Relaxed structures: amorphous Co68B22C10

A learned potential made each cell by melting and quenching, and DFT then relaxed it at 0 K.

A cell of the glass, with its volume free (22 B, 10 C and 68 Co atoms), relaxed in r2SCAN:
100
Lattice="9.6668 0 0 0 9.6668 0 0 0 9.6668" pbc="T T T"
Co 2.403 9.132 0.015
Co 6.766 1.701 0.059
B 8.842 2.143 0.244
Co 2.538 3.455 0.154
B 6.329 3.69 0.172
Co 0.472 7.677 0.214
C 9.178 5.814 0.328
Co 3.226 6.879 0.337
Co 8.802 0.153 0.369
Co 1.186 1.527 0.736
B 0.289 3.384 0.887
Co 7.929 7.186 0.998
C 5.332 1.038 1.096
Co 1.298 5.504 1.148
Co 5.036 2.983 1.409
Co 6.399 5.307 1.378
Co 6.595 9.201 1.377
B 0.907 9.368 1.364
Co 3.484 1.168 1.493
B 4.859 6.602 1.553
C 3.179 3.017 1.821
Co 8.837 4.837 2.022
Co 7.318 3.041 2.052
Co 3.638 4.932 2.091
B 9.665 6.802 2.251
B 6.355 7.38 2.269
Co 1.838 7.757 2.254
Co 9.224 1.754 2.382
C 3.502 6.885 2.425
Co 4.495 8.527 2.456
Co 9.019 8.777 2.493
B 7.627 0.658 2.588
Co 1.431 3.332 2.557
Co 5.595 1.158 2.96
Co 1.625 0.616 3.057
B 7.12 4.733 3.25
B 3.659 0.594 3.468
Co 5.449 6.004 3.549
Co 7.966 6.645 3.51
Co 3.611 2.652 3.602
Co 0.762 5.462 3.635
Co 6.773 8.84 3.745
B 7.374 1.867 3.81
B 2.641 4.514 3.764
Co 5.907 3.297 4.027
B 0.724 2.038 4.144
Co 8.81 3.453 4.181
Co 3.079 6.32 4.197
Co 0.481 7.728 4.359
Co 2.778 8.711 4.354
Co 8.85 0.596 4.52
C 8.357 8.351 4.598
B 8.994 5.327 5.007
Co 4.827 9.521 4.993
Co 1.593 3.653 5.074
Co 2.589 1.347 5.252
Co 7.016 5.104 5.261
C 4.667 6.124 5.32
Co 4.046 4.336 5.408
Co 5.998 7.421 5.48
C 2.004 7.457 5.559
Co 7.393 2.289 5.83
B 5.841 3.654 6.009
Co 8.378 7.024 5.967
Co 1.134 9.315 5.987
Co 0.976 5.953 6.087
Co 0.324 2.074 6.22
Co 7.29 9.414 6.19
Co 4.901 1.859 6.31
Co 3.703 7.389 6.347
C 9.091 0.449 6.461
Co 8.813 4.192 6.8
B 1.239 4.098 7.022
Co 5.533 5.628 7.112
Co 2.653 2.676 7.21
Co 3.149 0.209 7.346
B 6.821 7.573 7.266
Co 5.248 8.956 7.264
B 4.441 3.738 7.356
C 0.003 6.864 7.419
Co 2.958 5.214 7.542
B 6.27 1.123 7.72
Co 1.759 7.723 7.728
Co 9.076 8.615 7.715
Co 6.447 3.354 7.844
Co 8.303 1.447 7.915
Co 0.922 0.611 8.17
B 3.758 7.963 8.336
Co 8.015 6.41 8.378
Co 0.516 2.933 8.507
Co 0.695 5.472 8.482
Co 7.051 8.97 8.731
Co 4.518 2.101 8.77
B 6.543 5.166 8.897
B 2.613 1.483 8.967
Co 4.597 4.745 9.269
Co 5.659 7.083 9.269
C 2.545 5.279 9.364
Co 8.283 4.125 9.466
Co 4.711 9.399 9.509

A cell of the glass, with its volume free (22 B, 10 C and 68 Co atoms), relaxed in r2SCAN:
100
Lattice="9.6695 0 0 0 9.6695 0 0 0 9.6695" pbc="T T T"
Co 0.558 8.585 0.011
Co 5.053 3.126 0.063
Co 7.519 7.453 0.071
Co 1.079 5.974 0.221
Co 8.791 1.055 0.333
Co 2.952 7.674 0.358
B 1.572 0.656 0.511
C 0.751 2.1 0.46
B 4.894 0.244 0.601
Co 8.473 5.404 0.611
Co 1.988 3.595 0.742
C 8.46 8.982 0.941
Co 3.379 1.42 0.981
B 7.28 2.373 1.007
B 4.709 4.76 1.313
Co 4.983 6.812 1.364
Co 9.037 3.221 1.539
Co 6.583 9.006 1.529
B 1.57 7.188 1.841
Co 5.696 1.67 1.948
Co 6.606 4.071 1.861
Co 2.889 5.469 1.931
Co 9.263 7.694 2.034
Co 2.03 9.16 2.142
Co 1.2 1.829 2.304
Co 7.098 6.433 2.442
Co 3.883 3.218 2.545
Co 0.577 5.474 2.504
Co 4.383 9.303 2.493
Co 8.605 0.274 2.678
B 8.346 4.779 2.736
B 1.833 3.853 2.804
B 3.116 1.159 2.989
B 5.559 7.612 3.049
C 6.752 0.579 3.123
Co 4.94 5.294 3.314
Co 3.454 7.267 3.277
C 9.417 1.823 3.487
Co 7.506 2.292 3.532
B 5.715 3.29 3.575
C 9.067 8.434 3.784
Co 1.221 7.599 3.931
Co 7.098 8.618 3.947
Co 9.66 3.677 3.964
Co 8.753 6.474 4.133
Co 0.87 0.276 4.192
Co 5.067 1.316 4.176
Co 2.413 2.547 4.335
B 4.854 8.551 4.342
Co 7.14 4.648 4.435
Co 2.422 5.114 4.369
Co 3.088 9.522 4.652
Co 5.706 6.835 4.982
Co 4.501 3.526 5.151
B 6.428 2.888 5.322
Co 9.067 1.652 5.381
B 4.314 5.522 5.372
B 9.122 4.93 5.545
Co 3.117 7.195 5.61
Co 6.802 0.834 5.705
Co 8.904 8.598 5.683
B 6.919 8.164 5.838
Co 0.818 6.351 5.867
C 2.92 2.921 6.176
Co 1.746 1.341 6.267
Co 1.064 3.706 6.262
Co 7.791 6.318 6.342
Co 4.982 8.827 6.294
Co 4.15 1.404 6.545
Co 8.079 3.55 6.54
C 3.038 9.525 6.607
Co 5.909 4.885 6.692
Co 1.316 8.677 6.834
Co 3.256 4.694 6.871
C 0.102 2.24 7.022
Co 5.897 2.654 7.409
Co 4.559 6.639 7.431
B 5.876 0.577 7.517
B 3.377 8.221 7.53
Co 8.145 1.405 7.628
Co 7.285 8.798 7.599
Co 9.511 5.161 7.725
B 9.201 9.308 7.787
Co 2.017 6.631 7.869
B 6.54 6.959 7.891
Co 9.268 7.336 7.975
C 4.768 4.2 8.1
Co 0.804 0.965 8.346
Co 3.022 2.765 8.314
B 7.686 5.662 8.305
B 1.748 4.563 8.409
Co 2.944 0.134 8.621
B 4.576 1.29 8.736
Co 0.289 3.182 8.679
Co 5.2 8.572 8.856
Co 7.546 3.535 9.019
Co 3.549 5.187 9.253
Co 5.944 5.39 9.256
C 4.59 6.851 9.255
Co 6.5 1.064 9.35

A cell of the glass, with its volume free (22 B, 10 C and 68 Co atoms), relaxed in r2SCAN:
100
Lattice="9.6716 0 0 0 9.6716 0 0 0 9.6716" pbc="T T T"
Co 5.339 0.715 0.247
B 7.108 9.31 0.237
C 2.783 6.584 0.314
B 0.399 4.288 0.364
Co 0.765 8.297 0.386
Co 2.928 1.083 0.533
C 1.127 0.532 0.604
Co 7.073 6.422 0.556
Co 3.495 8.29 0.601
Co 6.177 2.87 0.995
B 5.367 4.933 1.024
C 9.024 6.983 0.963
B 7.204 4.513 1.149
Co 8.772 2.719 1.311
Co 1.538 5.885 1.491
B 4.421 2.029 1.575
Co 5.716 8.106 1.586
Co 1.796 3.537 1.808
Co 8.905 5.229 1.829
Co 3.944 6.178 1.823
Co 8.048 8.374 1.866
Co 7.251 0.943 1.977
Co 9.664 0.727 2.287
Co 2.058 9.211 2.314
Co 4.303 3.847 2.429
Co 4.41 0.146 2.457
C 3.766 7.986 2.533
Co 0.313 7.449 2.687
Co 6.303 5.566 2.804
Co 2.753 1.787 2.913
Co 7.41 3.452 3.025
B 2.683 5.064 2.979
C 6.779 7.431 3.024
Co 0.132 2.931 3.45
Co 5.527 2.047 3.452
Co 2.5 7.008 3.577
B 8.591 4.817 3.83
C 5.694 3.928 3.928
Co 4.983 7.38 3.88
Co 6.541 9.222 3.856
Co 0.801 5.356 4.054
B 1.319 8.572 4.077
Co 8.043 6.728 4.216
C 4.86 0.509 4.296
Co 7.91 1.45 4.311
Co 9.007 9.027 4.33
Co 2.429 3.592 4.356
Co 4.276 5.134 4.447
Co 1.275 0.864 4.493
Co 3.338 9.051 4.59
B 0.358 7.21 4.814
Co 3.585 1.735 5.144
Co 7.012 4.751 5.144
B 9.522 2.046 5.311
Co 9.221 3.978 5.612
C 4.6 7.872 5.62
Co 5.26 3.254 5.749
C 1.371 4.388 5.745
B 7.586 9.52 5.762
Co 5.796 0.832 5.895
C 7.241 6.488 5.934
Co 3.206 6.722 5.866
Co 1.415 8.424 6.133
B 2.397 0.527 6.236
Co 8.681 7.752 6.408
Co 6.243 8.023 6.412
Co 1.471 2.346 6.455
Co 7.746 2.28 6.482
Co 9.437 0.452 6.56
Co 0.905 6.061 6.581
Co 3.082 4.162 6.687
Co 5.349 5.668 6.801
B 6.715 3.913 7.049
Co 3.817 8.919 6.956
Co 8.034 5.495 7.377
Co 3.715 1.734 7.538
B 3.439 5.818 7.589
B 4.868 3.847 7.666
Co 7.286 0.196 7.792
B 5.265 0.374 7.823
B 9.516 1.953 7.825
Co 0.466 4.039 7.793
B 0.399 8.075 7.903
Co 1.661 0.229 8.195
Co 6.009 2.282 8.166
B 2.38 3.013 8.242
B 6.522 6.601 8.265
Co 2.367 7.378 8.275
Co 8.234 3.205 8.805
Co 5.625 8.266 8.8
B 3.816 9.611 8.812
Co 6.269 4.601 8.903
Co 8.234 7.925 8.875
Co 2.271 4.898 9.074
Co 0.108 6.104 9.054
Co 4.546 6.221 9.188
Co 9.034 0.637 9.447
Co 1.014 2.403 9.513
Co 4.079 3.34 9.54
B 7.229 1.471 9.613

A cell of the glass, with its volume free (22 B, 10 C and 68 Co atoms), relaxed in r2SCAN:
100
Lattice="9.6747 0 0 0 9.6747 0 0 0 9.6747" pbc="T T T"
Co 1.983 2.008 0.06
B 7.477 2.494 0.338
Co 7.5 4.577 0.304
Co 7.612 8.978 0.262
Co 5.911 0.942 0.418
Co 3.821 3.838 0.375
B 1.715 4.077 0.435
Co 0.311 5.508 0.35
Co 9.475 3.181 0.774
B 1.467 0.151 0.864
Co 5.342 5.621 1.043
Co 9.638 7.788 1.072
B 4.416 9.275 1.17
Co 2.795 5.983 1.323
Co 3.991 1.672 1.515
B 4.389 7.479 1.498
B 0.539 1.565 1.57
Co 5.911 3.277 1.689
Co 7.927 1.247 1.85
B 2.343 3.034 1.815
Co 7.445 6.724 1.785
Co 2.557 8.493 1.778
B 7.91 3.284 2.012
C 0.071 6.19 2.125
Co 6.104 8.744 2.132
B 8.107 8.706 2.178
Co 1.203 4.542 2.493
C 5.649 6.887 2.478
Co 0.192 9.523 2.581
Co 2.061 1.212 2.722
Co 3.785 4.162 2.817
Co 8.58 4.93 2.885
Co 5.805 1.309 2.971
Co 1.521 6.942 3.105
Co 9.592 2.425 3.345
Co 3.981 9.445 3.288
Co 6.007 5.133 3.412
Co 3.98 6.624 3.413
Co 8.835 7.401 3.639
B 2.048 3.245 3.784
B 5.368 3.17 3.753
Co 7.774 0.054 3.938
Co 7.334 3.078 3.953
B 2.398 5.183 3.981
Co 3.759 2.095 4.105
Co 6.301 7.517 4.201
B 5.734 9.47 4.31
Co 1.686 8.958 4.425
B 0.058 0.589 4.49
C 3.035 0.478 4.82
Co 0.498 5.739 4.834
Co 7.696 5.541 4.956
Co 1.555 1.749 5.124
Co 5.907 1.667 5.334
C 7.86 7.557 5.321
Co 2.701 6.603 5.369
Co 4.577 3.956 5.478
Co 4.256 8.639 5.529
Co 9.109 3.694 5.579
C 1.12 7.599 5.606
Co 8.385 1.555 5.725
Co 5.071 6.175 5.713
Co 2.093 4.115 5.795
Co 9.283 8.742 5.797
Co 6.785 9.049 6.033
Co 3.457 1.195 6.538
Co 6.777 4.003 6.599
C 0.568 4.856 6.571
C 2 2.475 6.829
B 3.497 5.304 6.813
B 5.094 2.515 6.94
Co 6.979 6.805 6.869
Co 1.98 8.835 7.014
B 6.794 2.032 7.111
Co 0.979 6.567 7.158
B 5.394 8.166 7.24
Co 0.605 1.246 7.38
C 3.918 9.154 7.371
Co 3.678 7.246 7.621
Co 3.482 3.354 7.707
Co 8.771 5.153 7.726
Co 7.913 0.546 7.818
Co 5.456 0.579 7.794
Co 0.991 3.614 8.068
B 6.923 8.486 8.077
Co 8.378 2.808 8.204
C 6.957 5.142 8.189
Co 5.093 5.335 8.201
Co 9.402 8.493 8.223
Co 2.556 5.366 8.68
C 9.592 6.727 8.72
Co 5.874 3.05 8.773
B 1.357 9.645 8.78
B 4.15 1.953 9.094
Co 7.688 6.771 9.108
Co 3.396 0.026 9.153
Co 1.824 7.578 9.257
Co 5.351 8.089 9.38
B 3.977 6.594 9.514
Co 9.385 0.836 9.623
